Relaxed structures from a DFT study of the Σ27 (115)[1-10] symmetric tilt grain boundary in bcc Mo

They can include metastable forms and reference structures, such as a clean host or a free molecule. Learned potentials proposed many of the starting structures, and made any amorphous part.

The cleaved cell (Mo84), relaxed in r2SCAN:
84
Lattice="4.4559 0 0 2.2279 11.5767 0 0 0 39.049" pbc="T T F"
Mo 4.458 9.176 6.86
Mo 2.23 7.517 7.297
Mo 2.23 0.299 7.696
Mo 4.458 5.119 7.995
Mo 2.23 9.794 8.164
Mo 2.23 2.859 8.532
Mo 4.458 7.618 8.757
Mo 4.458 0.797 9.01
Mo 2.23 5.498 9.286
Mo 4.458 10.283 9.646
Mo 4.458 3.378 9.872
Mo 2.23 8.095 10.288
Mo 2.23 1.273 10.556
Mo 4.458 5.948 10.919
Mo 2.23 10.686 11.18
Mo 2.23 3.815 11.467
Mo 4.458 8.509 11.794
Mo 4.458 1.665 12.05
Mo 2.23 6.366 12.369
Mo 4.458 11.092 12.694
Mo 4.458 4.229 12.956
Mo 2.23 8.946 13.302
Mo 2.23 2.081 13.569
Mo 4.458 6.83 13.925
Mo 2.23 11.514 14.215
Mo 2.23 4.671 14.494
Mo 4.458 9.38 14.821
Mo 4.458 2.5 15.064
Mo 2.23 7.252 15.414
Mo 2.23 0.353 15.718
Mo 4.458 5.095 16.003
Mo 2.23 9.784 16.333
Mo 2.23 2.901 16.54
Mo 4.458 7.699 16.973
Mo 4.458 0.773 17.258
Mo 2.23 5.567 17.517
Mo 4.458 10.204 17.871
Mo 4.458 3.338 18.006
Mo 2.23 8.104 18.529
Mo 2.23 1.234 18.726
Mo 4.458 6.123 19.055
Mo 2.23 10.594 19.302
Mo 2.23 3.778 19.369
Mo 4.458 4.251 20.684
Mo 2.23 6.382 20.662
Mo 4.458 11.142 20.698
Mo 4.458 1.658 20.89
Mo 4.458 8.54 21.184
Mo 2.23 3.854 22.049
Mo 2.23 10.709 22.106
Mo 4.458 6.109 22.388
Mo 2.23 1.314 22.674
Mo 2.23 8.194 22.831
Mo 4.458 3.419 23.424
Mo 4.458 10.291 23.579
Mo 2.23 5.631 23.914
Mo 4.458 0.865 24.181
Mo 4.458 7.761 24.438
Mo 2.23 2.989 24.899
Mo 2.23 9.871 25.089
Mo 4.458 5.19 25.422
Mo 2.23 0.436 25.698
Mo 2.23 7.34 25.963
Mo 4.458 2.58 26.344
Mo 4.458 9.45 26.613
Mo 2.23 4.745 26.938
Mo 4.458 0.014 27.222
Mo 4.458 6.904 27.523
Mo 2.23 2.17 27.873
Mo 2.23 9.041 28.101
Mo 4.458 4.344 28.44
Mo 4.458 11.197 28.724
Mo 2.23 6.495 29.003
Mo 4.458 1.761 29.33
Mo 4.458 8.595 29.682
Mo 2.23 3.905 30.021
Mo 2.23 10.759 30.318
Mo 4.458 6.017 30.578
Mo 2.23 1.286 30.906
Mo 2.23 8.085 31.056
Mo 4.458 3.325 31.373
Mo 4.458 10.267 31.573
Mo 2.23 5.667 31.865
Mo 4.458 0.972 32.189
